Relaxed structures from a DFT study of the coincidence interface of NiAl(110) with Ta-terminated WC-type TaN(0001)

They can include metastable forms and reference structures, such as a clean host or a free molecule. Learned potentials proposed many of the starting structures, and made any amorphous part.

A periodic cell (Al78N60Ni78Ta80), relaxed in r2SCAN with the first 66 atoms held:
296
Lattice="-8.5906 8.0993 0 -5.7271 -12.149 0 -0.0582 0.4346 23.472" pbc="T T T"
Ni -6.717 -8.091 1.026
Ni -8.602 -3.862 1.045
Ni -9.191 -7.836 1.135
Ni -6.101 -4.305 1.077
Ni -3.559 -4.176 1.076
Ni -12.081 -3.805 1.126
Ni -11.728 -0.151 1.15
Ni -0.564 -0.095 1.102
Ni -8.912 0.208 1.12
Ni -9.167 4.173 1.07
Al -4.942 -9.923 1.181
Al -4.818 -6.424 1.174
Al -10.447 -5.652 1.201
Al -10.343 -2.115 1.196
Al -7.555 -1.764 1.232
Al -1.997 1.885 1.217
Al -10.458 2.086 1.192
Al -7.443 2.376 1.226
Ni -5.967 4.305 1.163
Al -7.668 6.096 1.195
Al -2.179 -2.165 1.26
Al -4.993 -2.033 1.31
Ni -3.461 -0.178 1.329
Ni -6.156 0.343 1.293
Al -4.597 2.141 1.334
Al -7.686 -6.005 1.575
N -5.056 -9.253 20.872
N -7.192 -7.238 20.921
N -4.347 -6.404 20.864
N -9.376 -5.212 20.926
N -6.495 -4.389 20.906
N -3.619 -3.573 20.871
N -11.528 -3.185 20.887
N -8.662 -2.391 20.919
N -5.774 -1.571 20.912
N -2.891 -0.735 20.907
N -10.8 -0.348 20.893
N -7.946 0.446 20.918
N -5.075 1.257 20.927
N -2.198 2.09 20.897
N -10.095 2.502 20.871
N -7.24 3.281 20.892
N -4.354 4.09 20.895
N -9.35 5.323 20.895
N -6.504 6.116 20.898
N -8.64 8.171 20.884
Ta -6.258 -10.439 22.333
Ta -10.57 -6.49 22.322
Ta -4.807 -4.743 22.293
Ta -12.706 -4.4 22.342
Ta -4.045 -1.955 22.349
Ta -12.017 -1.556 22.346
Ta -1.183 -1.14 22.348
Ta -11.3 1.288 22.336
Ta -8.502 2.066 22.342
Ta -10.562 4.123 22.34
Ta -8.389 -8.432 22.36
Ta -5.473 -7.631 22.357
Ta -7.681 -5.611 22.417
Ta -9.923 -3.61 22.373
Ta -6.971 -2.798 22.368
Ta -9.159 -0.77 22.359
Ta -6.274 0.002 22.415
Ta -3.387 0.92 22.415
Ta -5.632 2.888 22.36
Ta -7.689 4.861 22.367
Ni -6.306 -10.11 3.226
Al -4.818 -8.116 3.214
Ni -3.38 -6.101 3.167
Ni -11.884 -5.939 3.195
Al -4.81 -4.05 3.231
Al -13.408 -3.988 3.175
Al -1.968 -4.039 3.193
Al -10.444 -3.921 3.221
Ni -11.928 -1.971 3.158
Ni -8.961 -1.926 3.248
Al -1.958 -0.011 3.247
Al -10.434 0.055 3.192
Ni -9.019 2.123 3.195
Al -7.603 4.18 3.196
Ni -9.121 6.115 3.198
Al -7.701 -8.07 3.292
Al -7.588 -3.968 3.29
Ni -3.463 -2.007 3.329
Al -7.604 0.133 3.27
Al -4.807 0.07 3.337
Ni -6.15 2.144 3.31
Ni -3.339 2.051 3.345
Al -4.756 4.152 3.273
Ni -6.166 -6.07 3.357
Ni -9.134 -5.989 3.399
Ni -6.227 -1.931 3.362
Ni -11.939 -3.952 5.2
Ni -3.367 -3.965 5.244
Al -13.376 -1.959 5.211
Al -10.483 -1.957 5.231
Ni -11.906 0.047 5.205
Ni -0.492 0.046 5.233
Al -10.498 2.094 5.215
Ni -9.064 4.127 5.194
Al -7.629 6.146 5.223
Al -7.649 -10.066 5.305
Ni -9.102 -8.022 5.34
Ni -6.225 -8.033 5.279
Al -10.539 -5.993 5.34
Al -7.652 -6.014 5.344
Al -4.749 -6.028 5.285
Ni -9.062 -3.991 5.302
Ni -6.215 -4.019 5.312
Al -7.642 -1.962 5.343
Al -1.921 -1.972 5.266
Ni -3.367 0.045 5.332
Ni -9.052 0.075 5.277
Al -7.639 2.11 5.291
Ni -6.196 4.107 5.269
Al -4.817 -1.96 5.359
Ni -6.227 0.084 5.362
Al -4.779 2.091 5.353
Al -4.747 -8.018 7.249
Al -13.377 -3.971 7.225
Ni -11.929 -1.963 7.235
Al -10.486 4.129 7.245
Ni -6.197 -10.023 7.258
Al -7.641 -8.012 7.334
Ni -11.967 -5.988 7.333
Ni -6.197 -6.011 7.342
Ni -3.333 -5.965 7.261
Al -10.519 -3.995 7.296
Al -4.808 -3.96 7.291
Ni -9.097 -1.972 7.326
Ni -3.331 -1.953 7.321
Al -10.505 0.071 7.258
Al -1.907 0.081 7.279
Ni -9.087 2.1 7.289
Ni -3.339 2.11 7.346
Al -7.616 4.105 7.266
Ni -9.041 6.14 7.265
Ni -9.095 -6.013 7.397
Al -7.654 -3.983 7.368
Ni -6.243 -1.941 7.403
Al -7.667 0.062 7.366
Al -4.776 0.069 7.383
Ni -6.214 2.061 7.378
Al -4.801 4.113 7.374
Ni -3.387 -3.932 9.207
Ni -0.48 0.115 9.227
Ni -9.013 4.09 9.217
Al -7.593 -9.978 9.343
Ni -6.125 -7.961 9.292
Al -4.741 -5.953 9.32
Ni -12.03 -4.012 9.253
Al -10.538 -2.023 9.326
Al -13.363 -1.935 9.261
Al -1.844 -1.916 9.305
Ni -11.909 0.046 9.254
Al -10.548 2.08 9.295
Ni -9.041 -8.002 9.4
Al -10.574 -6.067 9.392
Al -7.618 -5.946 9.4
Ni -9.142 -4.014 9.389
Ni -6.17 -3.918 9.403
Al -7.698 -1.965 9.413
Al -4.735 -1.883 9.38
Ni -9.173 0.025 9.353
Ni -6.235 0.064 9.438
Ni -3.238 0.107 9.356
Al -7.699 2.021 9.373
Al -4.723 2.078 9.407
Ni -6.259 4.021 9.42
Al -7.662 6.096 9.356
Al -10.515 4.145 11.016
Ni -6.112 -9.768 11.307
Al -4.585 -7.948 11.283
Al -10.77 -4.216 11.327
Al -13.576 -4.018 11.261
Ni -11.999 -2.206 11.273
Al -7.446 -7.762 11.369
Ni -5.981 -5.817 11.419
Ni -3.464 -5.763 11.438
Al -7.679 -4.021 11.397
Al -4.721 -3.613 11.391
Al -10.592 -0.126 11.372
Al -4.641 -0.079 11.398
Al -7.828 0.21 11.411
Al -1.834 0.272 11.364
Ni -6.024 1.888 11.442
Al -7.694 3.72 11.417
Al -4.748 4.117 11.402
Ni -9.163 -5.966 11.52
Ni -9.167 -2.111 11.488
Ni -6.377 -1.769 11.471
Ni -2.898 -1.83 11.534
Ni -3.189 2.248 11.482
Ni -8.971 5.877 11.52
Ni -6.445 5.952 11.524
Ni -9.601 2.04 11.574
Ta -11.99 -1.506 13.649
Ta -10.554 4.107 13.645
Ta -6.288 -10.526 13.652
Ta -8.5 -8.457 13.728
Ta -5.633 -7.645 13.711
Ta -10.556 -6.405 13.72
Ta -7.682 -5.667 13.704
Ta -4.848 -4.872 13.741
Ta -12.636 -4.391 13.707
Ta -9.773 -3.562 13.713
Ta -6.979 -2.779 13.725
Ta -4.191 -1.993 13.691
Ta -1.246 -1.183 13.702
Ta -9.116 -0.719 13.728
Ta -6.277 0.063 13.719
Ta -3.426 0.852 13.71
Ta -11.256 1.282 13.696
Ta -8.329 2.089 13.705
Ta -5.57 2.91 13.729
Ta -7.67 4.971 13.771
N -5.079 -9.272 15.139
N -3.651 -3.593 15.138
N -11.483 -3.163 15.15
N -2.934 -0.77 15.15
N -10.057 2.48 15.137
N -8.64 8.148 15.149
N -7.239 -7.247 15.182
N -4.356 -6.441 15.169
N -9.347 -5.205 15.169
N -6.505 -4.413 15.173
N -8.639 -2.359 15.179
N -5.799 -1.567 15.178
N -10.79 -0.341 15.161
N -7.916 0.465 15.19
N -5.07 1.273 15.175
N -2.222 2.068 15.154
N -7.208 3.314 15.2
N -4.366 4.122 15.194
N -9.359 5.329 15.159
N -6.481 6.144 15.187
Ta -6.261 -10.477 16.568
Ta -8.413 -8.454 16.597
Ta -5.549 -7.648 16.581
Ta -10.553 -6.415 16.603
Ta -7.695 -5.614 16.599
Ta -4.83 -4.808 16.586
Ta -12.7 -4.387 16.581
Ta -9.836 -3.581 16.591
Ta -6.977 -2.781 16.601
Ta -4.115 -1.972 16.582
Ta -11.987 -1.561 16.567
Ta -1.253 -1.157 16.58
Ta -9.122 -0.748 16.598
Ta -6.26 0.057 16.603
Ta -3.4 0.861 16.592
Ta -11.271 1.272 16.576
Ta -8.407 2.087 16.594
Ta -5.546 2.894 16.606
Ta -10.556 4.106 16.56
Ta -7.693 4.923 16.606
N -5.067 -9.26 18.016
N -7.218 -7.233 18.039
N -4.352 -6.427 18.019
N -9.358 -5.207 18.043
N -6.505 -4.402 18.039
N -3.632 -3.584 18.017
N -11.508 -3.18 18.026
N -8.647 -2.374 18.042
N -5.783 -1.564 18.041
N -2.919 -0.751 18.031
N -10.795 -0.349 18.025
N -7.929 0.459 18.043
N -5.066 1.266 18.047
N -2.204 2.077 18.031
N -10.08 2.491 18.017
N -7.216 3.293 18.043
N -4.353 4.101 18.043
N -9.367 5.323 18.025
N -6.498 6.135 18.036
N -8.645 8.158 18.019
Ta -6.259 -10.467 19.461
Ta -8.407 -8.448 19.482
Ta -5.544 -7.632 19.466
Ta -10.556 -6.428 19.478
Ta -7.693 -5.614 19.501
Ta -4.829 -4.796 19.456
Ta -12.704 -4.398 19.467
Ta -9.842 -3.592 19.484
Ta -6.98 -2.779 19.488
Ta -4.109 -1.958 19.474
Ta -11.988 -1.561 19.462
Ta -1.246 -1.15 19.47
Ta -9.127 -0.759 19.482
Ta -6.26 0.051 19.498
Ta -3.396 0.868 19.492
Ta -11.273 1.276 19.459
Ta -8.413 2.076 19.475
Ta -5.547 2.88 19.489
Ta -10.554 4.115 19.455
Ta -7.695 4.916 19.477

A slab (Al78N60Ni78Ta80), relaxed in r2SCAN with the first 66 atoms held:
296
Lattice="-8.5906 8.0993 0 -5.7271 -12.149 0 0 0 34.4012" pbc="T T F"
N -5.777 -12.077 13.739
N -5.056 -9.253 13.727
N -4.347 -6.404 13.719
N -3.619 -3.573 13.725
N -11.528 -3.185 13.742
N -10.8 -0.348 13.748
N -10.095 2.502 13.726
N -7.24 3.281 13.746
N -4.354 4.09 13.75
N -9.35 5.323 13.75
N -7.925 -10.059 13.752
N -7.192 -7.238 13.776
N -9.376 -5.212 13.78
N -6.495 -4.389 13.761
N -8.662 -2.391 13.773
N -5.774 -1.571 13.767
N -2.891 -0.735 13.762
N -7.946 0.446 13.773
N -5.075 1.257 13.782
N -6.504 6.116 13.753
Ta -4.807 -4.743 15.148
Ta -6.258 -10.439 15.188
Ta -8.389 -8.432 15.215
Ta -5.473 -7.631 15.212
Ta -10.57 -6.49 15.177
Ta -12.706 -4.4 15.197
Ta -1.972 -3.976 15.195
Ta -9.923 -3.61 15.228
Ta -6.971 -2.798 15.222
Ta -4.045 -1.955 15.204
Ta -12.017 -1.556 15.201
Ta -1.183 -1.14 15.203
Ta -9.159 -0.77 15.214
Ta -11.3 1.288 15.191
Ta -8.502 2.066 15.197
Ta -5.632 2.888 15.215
Ta -7.689 4.861 15.222
Ta -7.681 -5.611 15.272
Ta -6.274 0.002 15.27
Ta -3.387 0.92 15.27
Ni -6.776 -7.656 17.353
Ni -6.16 -3.87 17.404
Ni -3.617 -3.741 17.402
Ni -8.66 -3.427 17.372
Ni -0.622 0.34 17.429
Ni -8.97 0.643 17.447
Ni -9.225 4.608 17.396
Al -7.782 -9.829 17.544
Al -5 -9.488 17.508
Ni -9.249 -7.402 17.462
Al -4.876 -5.99 17.501
Al -10.505 -5.218 17.528
Ni -12.139 -3.37 17.453
Al -10.401 -1.68 17.523
Ni -11.786 0.283 17.477
Al -10.516 2.52 17.519
Ni -6.025 4.74 17.49
Al -7.726 6.531 17.522
Al -2.237 -1.731 17.587
Al -5.051 -1.598 17.636
Al -7.613 -1.33 17.559
Ni -6.214 0.778 17.619
Al -7.501 2.811 17.553
Ni -3.52 0.257 17.656
Al -4.655 2.576 17.661
Al -7.745 -5.57 17.902
Ta -6.258 -10.474 6.564
Ta -8.406 -8.45 6.569
Ta -5.543 -7.639 6.563
Ta -10.552 -6.426 6.569
Ta -7.69 -5.615 6.57
Ta -4.827 -4.804 6.563
Ta -12.699 -4.401 6.564
Ta -1.962 -3.994 6.561
Ta -9.836 -3.591 6.569
Ta -6.974 -2.78 6.57
Ta -4.111 -1.969 6.567
Ta -11.984 -1.566 6.563
Ta -1.246 -1.16 6.565
Ta -9.119 -0.757 6.568
Ta -6.257 0.054 6.572
Ta -3.395 0.865 6.57
Ta -11.268 1.269 6.561
Ta -8.403 2.078 6.566
Ta -5.541 2.888 6.57
Ta -7.688 4.913 6.565
N -5.781 -12.094 8.032
N -7.931 -10.069 8.037
N -5.066 -9.259 8.031
N -7.215 -7.233 8.037
N -4.35 -6.424 8.029
N -12.224 -6.021 8.034
N -9.361 -5.211 8.039
N -6.5 -4.399 8.037
N -3.635 -3.587 8.031
N -11.507 -3.186 8.034
N -8.645 -2.376 8.039
N -5.783 -1.565 8.04
N -2.918 -0.753 8.037
N -10.791 -0.351 8.032
N -7.928 0.458 8.038
N -5.066 1.268 8.041
N -10.076 2.485 8.03
N -7.212 3.293 8.036
N -4.35 4.103 8.039
N -9.36 5.32 8.031
Ta -6.262 -10.47 9.438
Ta -8.41 -8.447 9.445
Ta -5.546 -7.635 9.437
Ta -10.557 -6.425 9.444
Ta -7.695 -5.612 9.448
Ta -4.831 -4.8 9.435
Ta -12.704 -4.398 9.438
Ta -1.966 -3.99 9.434
Ta -9.841 -3.589 9.446
Ta -6.978 -2.778 9.447
Ta -4.114 -1.965 9.442
Ta -11.988 -1.563 9.437
Ta -1.25 -1.156 9.439
Ta -9.125 -0.754 9.444
Ta -3.398 0.868 9.448
Ta -11.272 1.273 9.434
Ta -8.409 2.08 9.441
Ta -5.546 2.889 9.447
Ta -7.693 4.915 9.44
Ta -6.262 0.056 9.451
N -5.781 -12.09 10.883
N -7.933 -10.067 10.892
N -5.067 -9.255 10.881
N -7.217 -7.228 10.895
N -4.351 -6.42 10.877
N -9.36 -5.211 10.898
N -6.505 -4.399 10.893
N -3.635 -3.581 10.88
N -11.509 -3.185 10.887
N -8.648 -2.376 10.896
N -5.784 -1.563 10.898
N -2.918 -0.748 10.893
N -10.793 -0.349 10.885
N -7.93 0.457 10.895
N -5.067 1.267 10.901
N -10.078 2.487 10.88
N -7.216 3.291 10.891
N -4.353 4.099 10.894
N -9.361 5.324 10.884
N -6.499 6.127 10.887
Ta -6.259 -10.466 12.321
Ta -8.408 -8.447 12.335
Ta -5.544 -7.629 12.322
Ta -10.557 -6.429 12.329
Ta -4.83 -4.795 12.311
Ta -12.704 -4.401 12.322
Ta -1.963 -3.984 12.314
Ta -9.842 -3.593 12.338
Ta -6.981 -2.778 12.34
Ta -4.11 -1.957 12.332
Ta -11.988 -1.561 12.322
Ta -1.246 -1.15 12.328
Ta -9.127 -0.759 12.335
Ta -3.396 0.869 12.348
Ta -11.273 1.277 12.316
Ta -8.413 2.075 12.328
Ta -5.548 2.88 12.339
Ta -7.694 4.913 12.328
Ta -7.693 -5.613 12.354
Ta -6.261 0.051 12.351
Al -4.871 -7.678 19.545
Ni -3.434 -5.666 19.493
Ni -11.955 -5.511 19.517
Al -13.469 -3.554 19.509
Al -2.026 -3.601 19.523
Ni -11.996 -1.535 19.486
Al -10.501 0.484 19.521
Ni -9.091 2.554 19.52
Al -7.677 4.613 19.525
Ni -9.184 6.554 19.523
Ni -6.355 -9.671 19.555
Al -10.543 -7.563 19.6
Al -7.747 -7.628 19.621
Al -4.856 -3.607 19.562
Al -10.518 -3.488 19.551
Al -7.642 -3.531 19.617
Ni -9.028 -1.497 19.572
Al -2.008 0.432 19.578
Al -7.669 0.565 19.593
Ni -6.214 2.582 19.635
Ni -9.198 -5.551 19.717
Ni -6.204 -5.623 19.677
Ni -3.509 -1.564 19.652
Ni -6.281 -1.495 19.684
Al -4.859 0.512 19.662
Ni -3.383 2.493 19.668
Ni -12.021 -3.528 21.54
Ni -11.973 0.479 21.545
Ni -9.144 4.555 21.534
Al -7.69 -9.618 21.642
Al -4.841 -9.622 21.563
Ni -6.259 -7.582 21.608
Al -10.614 -5.559 21.647
Al -7.691 -5.571 21.648
Al -4.791 -5.584 21.626
Ni -9.135 -3.565 21.616
Ni -6.245 -3.564 21.64
Ni -3.409 -3.519 21.585
Al -10.56 -1.53 21.567
Al -1.972 -1.528 21.605
Ni -9.136 0.503 21.598
Ni -0.544 0.497 21.582
Al -10.567 2.527 21.557
Al -7.72 2.542 21.605
Ni -6.281 4.536 21.593
Al -7.709 6.58 21.562
Ni -9.145 -7.572 21.653
Al -7.709 -1.525 21.652
Al -4.854 -1.515 21.674
Ni -6.287 0.525 21.667
Ni -3.4 0.497 21.657
Al -4.83 2.534 21.66
Ni -6.241 -9.603 23.641
Al -7.686 -7.585 23.646
Al -4.814 -7.584 23.614
Ni -12.031 -5.582 23.65
Ni -3.38 -5.552 23.642
Al -10.59 -3.551 23.616
Al -13.424 -3.541 23.607
Al -7.709 -3.547 23.646
Al -4.816 -3.534 23.648
Al -1.962 -3.535 23.609
Ni -11.999 -1.518 23.623
Ni -9.163 -1.532 23.648
Al -10.575 0.504 23.611
Al -7.727 0.497 23.65
Al -1.954 0.522 23.641
Ni -9.155 2.522 23.635
Al -7.726 4.552 23.61
Al -4.861 4.552 23.648
Ni -9.124 6.594 23.637
Ni -9.148 -5.574 23.668
Ni -6.245 -5.554 23.667
Ni -6.278 -1.523 23.681
Ni -3.382 -1.498 23.667
Al -4.839 0.513 23.666
Ni -6.3 2.52 23.66
Ni -3.397 2.547 23.67
Ni -6.252 -11.63 25.647
Ni -9.137 -7.586 25.646
Ni -6.243 -7.578 25.641
Ni -9.157 -3.551 25.64
Ni -12.01 -3.541 25.639
Ni -6.263 -3.539 25.649
Ni -3.383 -3.524 25.648
Ni -11.99 0.51 25.642
Ni -6.299 4.546 25.645
Ni -9.138 4.56 25.64
Al -7.686 -9.603 25.673
Al -4.829 -9.608 25.663
Al -10.587 -5.573 25.672
Al -7.7 -5.563 25.677
Al -4.817 -5.555 25.673
Al -10.578 -1.523 25.666
Al -7.719 -1.524 25.679
Al -4.832 -1.508 25.685
Al -1.957 -1.506 25.677
Ni -9.159 0.503 25.65
Ni -6.288 0.506 25.655
Ni -3.388 0.516 25.653
Al -10.565 2.538 25.671
Al -7.724 2.527 25.673
Al -4.845 2.532 25.679
Al -7.71 6.581 25.671
Ni -6.255 -9.608 27.584
Ni -12.011 -5.57 27.59
Ni -9.146 -5.569 27.577
Ni -6.257 -5.557 27.579
Ni -3.398 -5.558 27.593
Ni -12 -1.514 27.585
Ni -9.15 -1.52 27.585
Ni -6.276 -1.516 27.586
Ni -3.395 -1.507 27.59
Ni -9.142 2.53 27.594
Ni -6.288 2.531 27.583
Ni -3.399 2.539 27.58
Ni -9.125 6.591 27.596
Al -7.694 -7.584 27.759
Al -4.832 -7.582 27.773
Al -13.424 -3.536 27.776
Al -10.574 -3.546 27.768
Al -7.71 -3.543 27.761
Al -4.832 -3.532 27.767
Al -1.969 -3.534 27.777
Al -10.574 0.508 27.776
Al -7.713 0.503 27.771
Al -4.839 0.513 27.762
Al -1.965 0.52 27.77
Al -7.712 4.556 27.775
Al -4.847 4.554 27.761

A slab (Al78N60Ni78Ta80), relaxed in r2SCAN with the first 66 atoms held:
296
Lattice="-8.5906 8.0993 0 -5.7271 -12.149 0 0 0 34.8941" pbc="T T F"
N -4.347 -6.404 16.349
N -5.777 -12.077 16.368
N -7.925 -10.059 16.381
N -5.056 -9.253 16.356
N -7.192 -7.238 16.406
N -9.376 -5.212 16.41
N -6.495 -4.389 16.39
N -3.619 -3.573 16.355
N -11.528 -3.185 16.371
N -8.662 -2.391 16.403
N -5.774 -1.571 16.396
N -2.891 -0.735 16.392
N -10.8 -0.348 16.377
N -7.946 0.446 16.403
N -5.075 1.257 16.412
N -10.095 2.502 16.356
N -7.24 3.281 16.376
N -4.354 4.09 16.379
N -9.35 5.323 16.379
N -6.504 6.116 16.382
Ta -6.258 -10.439 17.818
Ta -8.389 -8.432 17.845
Ta -5.473 -7.631 17.841
Ta -10.57 -6.49 17.806
Ta -4.807 -4.743 17.777
Ta -12.706 -4.4 17.827
Ta -1.972 -3.976 17.824
Ta -4.045 -1.955 17.834
Ta -12.017 -1.556 17.83
Ta -1.183 -1.14 17.833
Ta -9.159 -0.77 17.843
Ta -11.3 1.288 17.821
Ta -8.502 2.066 17.826
Ta -5.632 2.888 17.845
Ta -7.681 -5.611 17.901
Ta -9.923 -3.61 17.857
Ta -6.971 -2.798 17.852
Ta -6.274 0.002 17.9
Ta -3.387 0.92 17.899
Ta -7.689 4.861 17.851
Ni -6.776 -7.656 19.982
Ni -6.16 -3.87 20.033
Ni -3.617 -3.741 20.032
Ni -8.66 -3.427 20.001
Ni -9.225 4.608 20.026
Al -5 -9.488 20.138
Ni -9.249 -7.402 20.091
Al -4.876 -5.99 20.13
Ni -12.139 -3.37 20.082
Ni -11.786 0.283 20.106
Ni -0.622 0.34 20.058
Ni -8.97 0.643 20.076
Al -10.516 2.52 20.148
Ni -6.025 4.74 20.119
Al -7.782 -9.829 20.174
Al -10.505 -5.218 20.158
Al -10.401 -1.68 20.152
Al -2.237 -1.731 20.216
Al -7.613 -1.33 20.188
Ni -6.214 0.778 20.249
Al -7.501 2.811 20.182
Al -7.726 6.531 20.152
Al -5.051 -1.598 20.266
Ni -3.52 0.257 20.286
Al -4.655 2.576 20.291
Al -7.745 -5.57 20.532
Al -5.127 -9.234 6.815
Al -9.87 -8.2 6.845
Al -11.004 -4.793 6.806
Al -3.164 -4.809 6.848
Al -8.005 -3.901 6.787
Al -5.235 -3.161 6.816
Al -4.792 -0.593 6.782
Al -10.957 -0.241 6.821
Al -2.173 0.038 6.773
Al -8.125 0.383 6.794
Al -8.209 6.412 6.835
Al -7.105 -7.405 6.854
Al -7.187 3.002 6.926
Ni -5.57 -11.557 7.135
Ni -7.631 -9.755 7.136
Ni -9.035 -5.998 7.137
Ni -11.785 -2.637 7.08
Ni -2.911 -2.323 7.086
Ni -9.392 -2.048 7.105
Ni -6.942 -1.574 7.121
Ni -9.302 4.366 7.148
Ni -6.193 5.205 7.131
Ni -4.324 -6.948 7.188
Ni -6.144 -5.273 7.182
Ni -4.45 1.657 7.193
Ni -9.825 1.95 7.189
Ta -12.694 -4.414 9.119
Ta -9.848 -3.592 9.129
Ta -1.22 -1.2 9.144
Ta -6.264 0.121 9.133
Ta -6.268 -10.462 9.202
Ta -8.409 -8.437 9.21
Ta -5.576 -7.652 9.232
Ta -10.532 -6.459 9.207
Ta -7.685 -5.658 9.223
Ta -4.807 -4.829 9.218
Ta -1.95 -4.01 9.226
Ta -6.983 -2.819 9.194
Ta -4.101 -1.973 9.199
Ta -12.018 -1.507 9.17
Ta -9.151 -0.698 9.171
Ta -3.384 0.862 9.202
Ta -11.285 1.278 9.216
Ta -8.397 2.076 9.234
Ta -5.542 2.918 9.198
Ta -7.676 4.859 9.196
N -9.36 -5.208 10.644
N -11.509 -3.185 10.603
N -8.653 -2.373 10.614
N -5.799 -1.553 10.623
N -2.914 -0.768 10.646
N -0.046 0.044 10.616
N -5.057 1.269 10.644
N -9.356 5.311 10.648
N -6.497 6.125 10.629
N -5.079 -9.258 10.68
N -10.082 -8.041 10.678
N -7.226 -7.232 10.697
N -4.357 -6.423 10.679
N -6.491 -4.41 10.664
N -3.64 -3.58 10.667
N -10.794 -0.329 10.667
N -7.917 0.466 10.658
N -2.211 2.075 10.669
N -10.074 2.487 10.679
N -7.207 3.298 10.682
Ta -12.701 -4.398 12.04
Ta -9.842 -3.585 12.049
Ta -6.262 -10.477 12.07
Ta -8.413 -8.45 12.088
Ta -5.551 -7.638 12.089
Ta -10.558 -6.419 12.076
Ta -7.698 -5.608 12.09
Ta -4.833 -4.797 12.082
Ta -1.966 -3.988 12.08
Ta -6.981 -2.774 12.068
Ta -4.118 -1.963 12.072
Ta -11.987 -1.564 12.058
Ta -1.247 -1.159 12.054
Ta -9.123 -0.754 12.062
Ta -6.26 0.055 12.064
Ta -3.396 0.862 12.078
Ta -11.273 1.274 12.084
Ta -8.404 2.081 12.087
Ta -5.544 2.888 12.081
Ta -7.689 4.919 12.072
N -5.779 -12.095 13.503
N -5.065 -9.26 13.517
N -7.22 -7.229 13.536
N -4.353 -6.42 13.519
N -12.227 -6.017 13.511
N -9.364 -5.205 13.523
N -6.508 -4.395 13.525
N -3.636 -3.578 13.516
N -11.509 -3.186 13.502
N -8.65 -2.375 13.513
N -5.786 -1.56 13.519
N -2.916 -0.75 13.519
N -10.792 -0.353 13.515
N -7.927 0.453 13.522
N -5.068 1.264 13.527
N -2.206 2.079 13.524
N -10.077 2.487 13.52
N -7.213 3.291 13.525
N -4.354 4.099 13.527
N -9.359 5.328 13.513
Ta -6.258 -10.468 14.949
Ta -4.831 -4.793 14.945
Ta -12.703 -4.4 14.943
Ta -1.963 -3.983 14.948
Ta -11.987 -1.563 14.948
Ta -8.409 -8.448 14.968
Ta -5.545 -7.63 14.958
Ta -10.558 -6.427 14.957
Ta -7.695 -5.611 14.986
Ta -9.844 -3.592 14.959
Ta -6.982 -2.776 14.966
Ta -4.11 -1.956 14.96
Ta -1.244 -1.15 14.953
Ta -9.126 -0.761 14.961
Ta -6.261 0.051 14.976
Ta -3.396 0.868 14.976
Ta -11.273 1.275 14.95
Ta -8.411 2.074 14.961
Ta -5.547 2.879 14.969
Ta -7.693 4.915 14.957
Ni -3.433 -5.672 22.118
Ni -11.954 -5.512 22.144
Al -13.469 -3.557 22.139
Ni -11.995 -1.538 22.114
Ni -9.089 2.552 22.147
Ni -6.355 -9.677 22.183
Al -4.871 -7.681 22.174
Al -10.543 -7.564 22.231
Al -4.855 -3.611 22.191
Al -2.027 -3.605 22.153
Al -10.517 -3.491 22.181
Al -7.641 -3.532 22.248
Ni -9.027 -1.498 22.203
Al -2.008 0.43 22.209
Al -10.499 0.481 22.15
Al -7.669 0.561 22.225
Al -7.677 4.612 22.155
Ni -9.185 6.552 22.151
Al -7.747 -7.633 22.251
Ni -6.209 -5.627 22.312
Ni -3.508 -1.569 22.286
Ni -6.278 -1.497 22.319
Al -4.859 0.508 22.296
Ni -3.386 2.488 22.303
Ni -6.213 2.582 22.269
Ni -9.192 -5.554 22.352
Al -4.839 -9.627 24.183
Al -4.788 -5.588 24.248
Ni -12.022 -3.535 24.184
Ni -3.409 -3.521 24.228
Al -10.56 -1.537 24.189
Al -1.97 -1.533 24.229
Ni -11.97 0.474 24.187
Ni -9.136 0.494 24.241
Ni -0.542 0.493 24.225
Al -10.567 2.522 24.174
Al -7.721 2.533 24.231
Ni -9.143 4.549 24.177
Ni -6.282 4.526 24.237
Al -7.709 6.573 24.181
Al -7.688 -9.622 24.267
Ni -9.145 -7.58 24.295
Ni -6.256 -7.587 24.251
Al -10.615 -5.567 24.27
Al -7.69 -5.577 24.279
Ni -9.136 -3.571 24.259
Ni -6.244 -3.569 24.283
Al -7.709 -1.532 24.28
Al -4.853 -1.519 24.305
Ni -6.288 0.516 24.314
Ni -3.398 0.493 24.303
Al -4.831 2.526 24.292
Ni -6.234 -9.612 26.235
Al -4.812 -7.589 26.249
Ni -12.037 -5.591 26.239
Ni -3.374 -5.56 26.23
Al -13.424 -3.549 26.244
Al -1.962 -3.541 26.244
Ni -11.998 -1.527 26.216
Ni -9.167 -1.54 26.246
Al -10.575 0.495 26.249
Ni -9.16 2.515 26.228
Al -7.727 4.542 26.245
Ni -9.12 6.585 26.229
Al -7.683 -7.592 26.287
Ni -9.152 -5.585 26.266
Ni -6.237 -5.561 26.265
Al -10.589 -3.563 26.253
Al -7.709 -3.556 26.288
Al -4.815 -3.539 26.29
Ni -6.281 -1.53 26.283
Ni -3.376 -1.505 26.269
Al -7.728 0.488 26.295
Al -4.838 0.505 26.315
Al -1.951 0.516 26.284
Ni -6.305 2.512 26.264
Ni -3.391 2.536 26.27
Al -4.86 4.542 26.291
Ni -6.242 -11.637 28.185
Ni -9.132 -7.597 28.186
Ni -6.234 -7.585 28.179
Ni -12.009 -3.555 28.175
Ni -9.164 -3.565 28.18
Ni -6.264 -3.547 28.192
Ni -3.373 -3.53 28.186
Ni -11.989 0.502 28.178
Ni -9.167 0.49 28.191
Ni -6.293 0.494 28.205
Ni -3.381 0.511 28.2
Ni -9.139 4.55 28.175
Ni -6.309 4.532 28.183
Al -7.679 -9.61 28.376
Al -4.825 -9.616 28.364
Al -10.589 -5.588 28.366
Al -7.698 -5.573 28.367
Al -4.812 -5.56 28.369
Al -10.581 -1.537 28.367
Al -7.723 -1.537 28.382
Al -4.831 -1.517 28.381
Al -1.952 -1.511 28.374
Al -10.568 2.529 28.37
Al -7.73 2.514 28.372
Al -4.842 2.523 28.373
Al -7.706 6.569 28.371
